Relaxed structures: CoAl(110) on Sr-ended SrHfO3(010) (orthorhombic perovskite structure)

The metal film is strained to fit the substrate, and the learned potential PET-MAD placed it. DFT then relaxed the substrate's upper half and the film's two nearest planes, with the rest of the film rigid.

The substrate's slab alone (8 Hf, 24 O and 8 Sr atoms), relaxed in r2SCAN+rVV10:
40
Lattice="5.7537 0 0 0 11.5621 0 0 0 26.2731" pbc="T T F"
O 1.549 1.549 5.503
O 1.328 4.439 5.5
O 1.549 7.33 5.503
O 1.328 10.22 5.5
Hf 0.057 2.867 5.801
Hf 2.821 5.758 5.801
Hf 0.057 8.648 5.801
Hf 2.821 11.539 5.801
O 4.392 1.367 6.042
O 4.238 4.258 6.043
O 4.392 7.149 6.042
O 4.238 10.039 6.043
O 2.471 0.087 7.725
Sr 2.909 2.738 7.725
O 0.405 2.977 7.725
Sr 5.721 5.629 7.725
O 2.471 5.868 7.725
Sr 2.909 8.519 7.725
O 0.405 8.758 7.725
Sr 5.721 11.41 7.725
O 4.568 1.202 9.551
O 4.065 4.093 9.552
O 4.568 6.984 9.551
O 4.065 9.874 9.552
Hf 2.861 0.028 9.819
Hf 0.018 2.92 9.819
Hf 2.861 5.809 9.819
Hf 0.018 8.701 9.819
O 1.714 1.733 10.037
O 1.167 4.623 10.038
O 1.714 7.514 10.037
O 1.167 10.404 10.038
Sr 5.637 0.222 11.659
Sr 2.996 3.112 11.659
Sr 5.637 6.003 11.659
Sr 2.996 8.893 11.659
O 5.417 2.755 11.81
O 3.22 5.645 11.81
O 5.417 8.536 11.81
O 3.22 11.426 11.81

The strained film alone (24 Al and 24 Co atoms), relaxed in r2SCAN+rVV10:
48
Lattice="5.7537 0 0 0 11.5621 0 0 0 26.2731" pbc="T T F"
Al 0.614 2.655 13.93
Al 3.491 2.655 13.93
Al 0.614 6.509 13.93
Al 3.491 6.509 13.93
Al 0.614 10.363 13.93
Al 3.491 10.363 13.93
Co 2.053 0.728 14.113
Co 4.929 0.728 14.113
Co 2.053 4.582 14.113
Co 4.929 4.582 14.113
Co 2.053 8.435 14.113
Co 4.929 8.435 14.113
Al 0.614 0.727 16.018
Al 3.491 0.727 16.018
Co 2.052 2.654 16.049
Co 4.929 2.654 16.049
Al 0.614 4.581 16.018
Al 3.491 4.581 16.018
Co 2.052 6.508 16.049
Co 4.929 6.508 16.049
Al 0.614 8.435 16.018
Al 3.491 8.435 16.018
Co 2.052 10.362 16.049
Co 4.929 10.362 16.049
Co 2.052 0.726 18.02
Co 4.929 0.726 18.02
Al 0.614 2.653 18.02
Al 3.49 2.653 18.02
Co 2.052 4.581 18.02
Co 4.929 4.581 18.02
Al 0.614 6.508 18.02
Al 3.49 6.508 18.02
Co 2.052 8.434 18.02
Co 4.929 8.434 18.02
Al 0.614 10.361 18.02
Al 3.49 10.361 18.02
Al 0.614 0.726 20.012
Al 3.49 0.726 20.012
Co 2.052 2.653 20.012
Co 4.929 2.653 20.012
Al 0.614 4.581 20.012
Al 3.49 4.581 20.012
Co 2.052 6.508 20.012
Co 4.929 6.508 20.012
Al 0.614 8.434 20.012
Al 3.49 8.434 20.012
Co 2.052 10.361 20.012
Co 4.929 10.361 20.012
